Relaxed structures: Fm-3m CaO(100) on R-3c Ba3W2O9(11-20)

7 cells of CaO(100) on 1 of Ba3W2O9(11-20), with [01-3] along [1-10-1]; the film is strained by +2.9% and −2.4% in the plane and +0.2% along its normal. The learned potential PET-MAD placed the film on the substrate, for up to three pairs of terminations. DFT then relaxed up to 6 Å on each side of the interface, with the rest of the substrate held and the rest of the film rigid, and the same atoms of each slab alone.

The interface (24 Ba, 56 Ca, 128 O and 16 W atoms), relaxed in r2SCAN+rVV10:
224
Lattice="7.4355 0 0 1.1505 10.8538 0 0 0 51.2" pbc="T T F"
O 4.464 1.005 6.845
O 7.255 4.43 6.847
Ba 2.149 2.719 7.026
Ba 5.052 6.382 7.012
O 2.724 8.14 6.95
Ba 7.838 9.904 7.012
O 2.521 5.45 7.605
O 7.627 7.282 7.596
O 5.259 9.002 7.601
O 2.929 10.826 7.609
O 6.897 1.887 7.796
O 4.831 3.538 7.802
W 1.82 6.961 8.329
W 3.626 9.315 8.333
W 4.969 1.579 8.45
W 6.759 3.844 8.451
O 3.739 7.344 9.11
O 1.71 8.93 9.112
O 5.578 0.059 9.273
O 3.359 1.84 9.285
O 0.939 3.585 9.279
O 6.157 5.365 9.275
O 5.867 2.712 9.976
O 1.367 6.413 10.002
O 4.078 9.866 10.006
Ba 0.675 0.909 10.141
Ba 3.624 4.524 10.141
Ba 6.442 8.142 10.173
Ba 4.411 0.922 11.828
Ba 7.317 4.505 11.828
Ba 2.722 8.14 11.779
O 5.044 6.389 11.855
O 7.835 9.892 11.855
O 2.147 2.713 12.022
O 1.874 0.074 12.682
O 7.082 1.836 12.669
O 4.647 3.591 12.669
O 2.419 5.353 12.682
O 7.441 7.348 12.758
O 5.439 8.932 12.758
W 1.238 1.565 13.495
W 3.055 3.862 13.495
W 5.531 6.992 13.495
W 7.348 9.289 13.495
O 3.148 1.922 14.232
O 1.145 3.505 14.232
O 6.167 5.5 14.308
O 3.94 7.263 14.322
O 1.504 9.018 14.322
O 6.712 10.78 14.308
O 6.44 8.14 14.969
O 0.751 0.962 15.135
O 3.542 4.465 15.135
Ba 5.864 2.713 15.211
Ba 1.269 6.349 15.162
Ba 4.175 9.932 15.162
Ba 2.147 2.713 16.829
O 4.469 0.962 16.906
O 7.26 4.465 16.906
Ba 4.986 6.349 16.878
Ba 7.893 9.932 16.878
O 2.722 8.14 17.072
O 2.449 5.5 17.733
O 7.657 7.263 17.719
O 5.222 9.018 17.719
O 2.994 10.78 17.733
O 6.865 1.922 17.809
O 4.863 3.505 17.809
W 4.956 1.565 18.546
W 6.773 3.862 18.546
W 1.813 6.992 18.546
W 3.63 9.289 18.546
O 3.723 7.348 19.282
O 1.721 8.932 19.282
O 5.592 0.074 19.359
O 3.364 1.836 19.372
O 0.929 3.591 19.372
O 6.137 5.353 19.359
O 5.864 2.713 20.019
Ba 0.693 0.922 20.213
Ba 3.6 4.505 20.213
O 1.326 6.389 20.185
O 4.117 9.892 20.185
Ba 6.44 8.14 20.262
Ba 4.413 0.885 21.889
Ba 7.306 4.541 21.894
Ba 2.724 8.137 21.869
O 5.081 6.391 22.018
O 7.792 9.883 22.015
O 2.136 2.704 22.116
O 1.891 0.103 22.729
O 2.388 5.307 22.728
O 7.067 1.811 22.769
O 4.641 3.601 22.77
O 7.443 7.343 22.887
O 5.432 8.928 22.892
W 1.235 1.576 23.584
W 3.044 3.841 23.596
W 5.548 6.942 23.694
W 7.321 9.321 23.683
O 3.182 1.938 24.333
O 1.105 3.471 24.337
O 6.211 5.42 24.421
O 3.917 7.251 24.408
O 1.515 9.032 24.409
O 6.653 10.837 24.427
Ba 1.363 6.374 24.999
Ba 4.076 9.915 24.994
Ba 5.855 2.682 25.074
O 6.443 8.122 25.078
O 0.838 0.885 25.197
O 3.44 4.551 25.196
Ca 2.057 2.679 27.007
O 2.88 0.235 27.526
O 1.23 5.102 27.517
Ca 3.528 5.689 27.523
Ca 1.729 10.501 27.482
O 7.2 2.026 27.584
O 4.333 3.329 27.613
O 2.618 8.093 27.555
Ca 5.034 1.042 27.778
Ca 6.498 4.324 27.779
O 5.659 6.527 27.816
Ca 7.78 7.465 27.752
Ca 4.88 8.741 27.777
O 7.016 9.685 27.806
Ca 2.81 0.378 29.973
O 5.056 1.119 30.03
Ca 7.315 1.926 29.969
O 2.047 2.674 30.024
Ca 4.219 3.42 29.978
O 6.479 4.232 30.029
Ca 1.284 4.972 29.973
O 3.441 5.752 29.971
O 7.859 7.339 30.029
Ca 2.617 8.102 29.982
O 4.817 8.864 30.035
O 1.806 10.45 29.963
Ca 5.637 6.525 30.086
Ca 7.047 9.682 30.078
O 2.863 0.348 32.401
Ca 5.069 1.124 32.401
O 7.276 1.899 32.401
Ca 2.047 2.674 32.401
O 4.254 3.45 32.401
Ca 6.461 4.225 32.401
O 1.232 5 32.401
Ca 3.438 5.775 32.401
O 5.645 6.551 32.401
Ca 7.851 7.326 32.401
O 2.623 8.101 32.401
Ca 4.829 8.876 32.401
O 7.036 9.652 32.401
Ca 1.807 10.427 32.401
Ca 2.863 0.348 34.803
O 5.069 1.124 34.803
Ca 7.276 1.899 34.803
O 2.047 2.674 34.803
Ca 4.254 3.45 34.803
O 6.461 4.225 34.803
Ca 1.232 5 34.803
O 3.438 5.775 34.803
Ca 5.645 6.551 34.803
O 7.851 7.326 34.803
Ca 2.623 8.101 34.803
O 4.829 8.876 34.803
Ca 7.036 9.652 34.803
O 1.807 10.427 34.803
O 2.863 0.348 37.205
Ca 5.069 1.124 37.205
O 7.276 1.899 37.205
Ca 2.047 2.674 37.205
O 4.254 3.45 37.205
Ca 6.461 4.225 37.205
O 1.232 5 37.205
Ca 3.438 5.775 37.205
O 5.645 6.551 37.205
Ca 7.851 7.326 37.205
O 2.623 8.101 37.205
Ca 4.829 8.876 37.205
O 7.036 9.652 37.205
Ca 1.807 10.427 37.205
Ca 2.863 0.348 39.607
O 5.069 1.124 39.607
Ca 7.276 1.899 39.607
O 2.047 2.674 39.607
Ca 4.254 3.45 39.607
O 6.461 4.225 39.607
Ca 1.232 5 39.607
O 3.438 5.775 39.607
Ca 5.645 6.551 39.607
O 7.851 7.326 39.607
Ca 2.623 8.101 39.607
O 4.829 8.876 39.607
Ca 7.036 9.652 39.607
O 1.807 10.427 39.607
O 2.863 0.349 41.988
Ca 5.069 1.125 41.998
O 7.276 1.9 41.988
Ca 2.047 2.676 41.998
O 4.253 3.45 41.988
Ca 6.46 4.226 41.998
O 1.231 5.001 41.988
Ca 3.438 5.777 41.998
O 5.644 6.551 41.988
Ca 7.851 7.328 41.998
O 2.622 8.102 41.988
Ca 4.829 8.878 41.998
O 7.035 9.652 41.988
Ca 1.806 10.429 41.998
O 5.07 1.122 44.331
O 2.048 2.672 44.331
O 6.461 4.223 44.331
O 3.439 5.774 44.331
O 7.852 7.324 44.331
O 4.83 8.875 44.331
O 1.808 10.425 44.331
Ca 2.863 0.349 44.364
Ca 7.276 1.9 44.364
Ca 4.254 3.45 44.364
Ca 1.232 5.001 44.364
Ca 5.645 6.551 44.364
Ca 2.623 8.102 44.364
Ca 7.036 9.652 44.364

The strained slab of Fm-3m CaO(100) alone (56 Ca and 56 O atoms), relaxed in r2SCAN+rVV10:
112
Lattice="7.4355 0 0 1.1505 10.8538 0 0 0 30.24" pbc="T T F"
O 2.862 0.346 6.793
Ca 5.068 1.122 6.772
O 7.275 1.897 6.793
Ca 2.046 2.673 6.772
O 4.253 3.447 6.793
Ca 6.459 4.223 6.772
O 1.23 4.998 6.793
Ca 3.437 5.774 6.772
O 5.644 6.548 6.793
Ca 7.85 7.324 6.772
O 2.621 8.099 6.793
Ca 4.828 8.875 6.772
O 7.035 9.649 6.793
Ca 1.805 10.425 6.772
Ca 2.862 0.347 9.131
O 5.068 1.122 9.121
Ca 7.275 1.897 9.131
O 2.046 2.672 9.121
Ca 4.253 3.448 9.131
O 6.459 4.223 9.121
Ca 1.23 4.998 9.131
O 3.437 5.774 9.121
Ca 5.643 6.549 9.131
O 7.85 7.324 9.121
Ca 2.621 8.099 9.131
O 4.828 8.875 9.121
Ca 7.034 9.65 9.131
O 1.805 10.425 9.121
O 2.862 0.347 11.517
Ca 5.068 1.122 11.517
O 7.275 1.897 11.517
Ca 2.046 2.672 11.517
O 4.253 3.448 11.517
Ca 6.459 4.223 11.517
O 1.23 4.998 11.517
Ca 3.437 5.774 11.517
O 5.644 6.549 11.517
Ca 7.85 7.324 11.517
O 2.621 8.099 11.517
Ca 4.828 8.875 11.517
O 7.034 9.65 11.517
Ca 1.806 10.425 11.517
Ca 2.862 0.347 13.919
O 5.068 1.122 13.919
Ca 7.275 1.897 13.919
O 2.046 2.672 13.919
Ca 4.253 3.448 13.919
O 6.459 4.223 13.919
Ca 1.23 4.998 13.919
O 3.437 5.774 13.919
Ca 5.644 6.549 13.919
O 7.85 7.324 13.919
Ca 2.621 8.099 13.919
O 4.828 8.875 13.919
Ca 7.034 9.65 13.919
O 1.806 10.425 13.919
O 2.862 0.347 16.321
Ca 5.068 1.122 16.321
O 7.275 1.897 16.321
Ca 2.046 2.672 16.321
O 4.253 3.448 16.321
Ca 6.459 4.223 16.321
O 1.23 4.998 16.321
Ca 3.437 5.774 16.321
O 5.644 6.549 16.321
Ca 7.85 7.324 16.321
O 2.621 8.099 16.321
Ca 4.828 8.875 16.321
O 7.034 9.65 16.321
Ca 1.806 10.425 16.321
Ca 2.862 0.347 18.723
O 5.068 1.122 18.723
Ca 7.275 1.897 18.723
O 2.046 2.672 18.723
Ca 4.253 3.448 18.723
O 6.459 4.223 18.723
Ca 1.23 4.998 18.723
O 3.437 5.774 18.723
Ca 5.644 6.549 18.723
O 7.85 7.324 18.723
Ca 2.621 8.099 18.723
O 4.828 8.875 18.723
Ca 7.034 9.65 18.723
O 1.806 10.425 18.723
O 2.861 0.347 21.103
Ca 5.068 1.124 21.113
O 7.274 1.898 21.103
Ca 2.045 2.674 21.113
O 4.252 3.448 21.103
Ca 6.459 4.225 21.113
O 1.23 4.999 21.103
Ca 3.436 5.775 21.113
O 5.643 6.549 21.103
Ca 7.85 7.326 21.113
O 2.621 8.1 21.103
Ca 4.827 8.876 21.113
O 7.034 9.65 21.103
Ca 1.805 10.427 21.113
O 5.069 1.12 23.447
O 2.047 2.671 23.447
O 6.46 4.221 23.447
O 3.438 5.772 23.447
O 7.851 7.322 23.447
O 4.829 8.873 23.447
O 1.806 10.423 23.447
Ca 2.862 0.347 23.48
Ca 7.275 1.898 23.48
Ca 4.253 3.449 23.48
Ca 1.23 4.999 23.48
Ca 5.644 6.55 23.48
Ca 2.621 8.1 23.48
Ca 7.034 9.651 23.48
